Relaxed structures from a DFT study of Al on Si's site next to interstitial H in SiC (P63mc); 4H polytype, on the quasi-cubic site of Si

They can include metastable forms, forms that only their symmetry keeps from distorting, and reference structures, such as a clean host or a free molecule. Many lattices were held, and may come from another functional. Learned potentials proposed many of the starting structures, and made any amorphous part.

A supercell with the defect (1 Al, 80 C, 1 H and 79 Si atoms, charge -1, net moment 1 μB), relaxed in HSE06:
161
Lattice="-6.1558 10.6622 0 7.6948 -2.6655 -10.0772 -12.3116 -5.3311 0" pbc="T T T"
Si 0.002 -5.33 -10.075
Si -4.618 -2.665 -10.074
Si -1.535 -2.666 -10.075
Si 6.154 0.001 -10.073
Si -7.696 2.664 -10.075
Si 1.54 7.993 -10.073
C -6.159 -5.332 -8.184
C -3.078 -5.331 -8.188
C -7.687 -2.662 -8.198
C -4.614 -2.663 -8.186
C -1.538 -2.664 -8.187
C 1.539 -2.666 -8.191
C 4.614 -2.665 -8.191
C -9.23 0.004 -8.198
C -6.155 0.002 -8.19
C -3.079 -0.001 -8.189
C -0.001 -0.004 -8.199
C 3.079 -0.007 -8.199
C -10.774 2.666 -8.184
C -7.694 2.667 -8.187
C -4.621 2.667 -8.191
C -1.558 2.659 -8.214
C 1.556 2.657 -8.2
C -6.153 5.331 -8.186
C -3.075 5.33 -8.19
C -0.004 5.35 -8.213
Si -4.618 -6.219 -7.557
Si -6.155 -3.552 -7.556
Si -3.076 -3.554 -7.558
Si 0.001 -3.553 -7.559
Si -7.699 -0.888 -7.561
Si -4.617 -0.888 -7.557
Si -1.537 -0.888 -7.556
Si 1.537 -0.884 -7.561
Si 4.612 -0.89 -7.555
Si -9.234 1.776 -7.556
Si -6.158 1.778 -7.558
Si -3.083 1.778 -7.56
Si -0.011 1.783 -7.555
Si 3.092 1.77 -7.554
Si -7.695 4.444 -7.559
Si -4.614 4.443 -7.558
Si -1.523 4.433 -7.559
Si 1.528 4.45 -7.555
Si -3.078 7.106 -7.56
Si -0.004 7.11 -7.558
H 0.059 3.519 -6.688
C -7.693 -6.231 -5.662
C -9.157 -3.596 -5.698
C -6.139 -3.551 -5.662
C -3.075 -3.558 -5.663
C -7.696 -0.888 -5.666
C -4.619 -0.888 -5.663
C -1.549 -0.905 -5.662
C 1.538 -0.886 -5.667
C -10.77 -0.792 -5.688
C -0.084 1.728 -5.688
C -12.323 1.791 -5.662
C -9.226 1.794 -5.662
C -6.163 1.779 -5.663
C -3.102 1.778 -5.664
C -10.773 4.444 -5.663
C -7.692 4.449 -5.663
C -4.62 4.443 -5.663
C -1.545 4.445 -5.654
C -6.154 7.11 -5.664
C -3.081 7.109 -5.664
Si -9.225 -5.322 -5.05
Si -7.695 -2.677 -5.051
Si -6.158 -5.33 -5.044
Al -10.766 -2.669 -5.035
Si -4.611 -2.666 -5.043
Si -1.54 -2.671 -5.042
Si -12.303 0.014 -5.039
Si -9.236 0.012 -5.045
Si -6.161 -0.002 -5.043
Si -3.08 0.001 -5.044
Si -0.011 -0.003 -5.045
Si -10.775 2.666 -5.043
Si -7.695 2.673 -5.042
Si -4.626 2.665 -5.041
Si -1.55 2.651 -5.039
Si -9.235 5.33 -5.042
Si -6.154 5.335 -5.042
Si -3.081 5.334 -5.038
Si -4.616 8.004 -5.043
Si -1.54 7.999 -5.04
C -9.236 -5.33 -3.152
C -7.696 -2.665 -3.152
C -4.616 -2.665 -3.154
C -6.156 -0.001 -3.153
C -3.078 0 -3.153
C -10.774 2.664 -3.152
C -7.694 2.666 -3.152
C -4.619 2.666 -3.151
C -12.313 5.331 -3.153
C -9.235 5.33 -3.152
C -6.155 5.332 -3.152
C -7.695 7.995 -3.152
C -4.616 7.998 -3.153
C -10.773 -2.666 -3.056
C -12.312 0 -3.145
C -9.233 0 -3.148
C 0 -0.001 -3.149
C -13.852 2.665 -3.15
C -1.541 2.665 -3.145
C -3.079 5.332 -3.148
Si -10.772 -4.432 -2.509
Si -7.699 -4.441 -2.523
Si -12.302 -1.783 -2.509
Si -9.242 -1.783 -2.51
Si -6.159 -1.78 -2.524
Si -3.078 -1.776 -2.524
Si -13.847 0.888 -2.52
Si -10.772 0.884 -2.52
Si -7.697 0.886 -2.522
Si -4.617 0.887 -2.523
Si -1.536 0.889 -2.52
Si -15.389 3.559 -2.523
Si -12.312 3.554 -2.522
Si -9.235 3.551 -2.523
Si -6.156 3.554 -2.521
Si -3.076 3.552 -2.52
Si -10.775 6.22 -2.525
Si -7.694 6.219 -2.521
Si -4.616 6.222 -2.521
Si -6.154 8.888 -2.522
C -10.773 -4.453 -0.609
C -12.321 -1.772 -0.609
C -9.224 -1.772 -0.61
C -6.153 -1.778 -0.626
C -13.849 0.891 -0.626
C -10.771 0.887 -0.622
C -7.692 0.888 -0.628
C -4.616 0.887 -0.63
C -1.538 0.888 -0.622
C -15.387 3.555 -0.627
C -12.31 3.554 -0.626
C -9.234 3.551 -0.631
C -6.156 3.553 -0.629
C -3.079 3.554 -0.625
C -13.852 6.221 -0.625
C -10.775 6.221 -0.633
C -7.694 6.218 -0.628
C -4.615 6.221 -0.629
C -9.235 8.886 -0.632
C -6.154 8.884 -0.629
Si -10.773 -2.666 -0.006
Si -6.155 -0.001 -0.003
Si -3.078 0 -0.003
Si -13.851 2.666 -0.002
Si -10.772 2.664 -0.001
Si -7.694 2.664 -0.003
Si -4.618 2.664 -0.003
Si -12.314 5.332 -0.003
Si -9.238 5.33 -0.011
Si -6.152 5.329 0
Si -3.076 5.333 -0.003
Si -10.771 7.996 -0.002
Si -7.696 7.999 -0.01
Si -4.615 7.998 -0.003
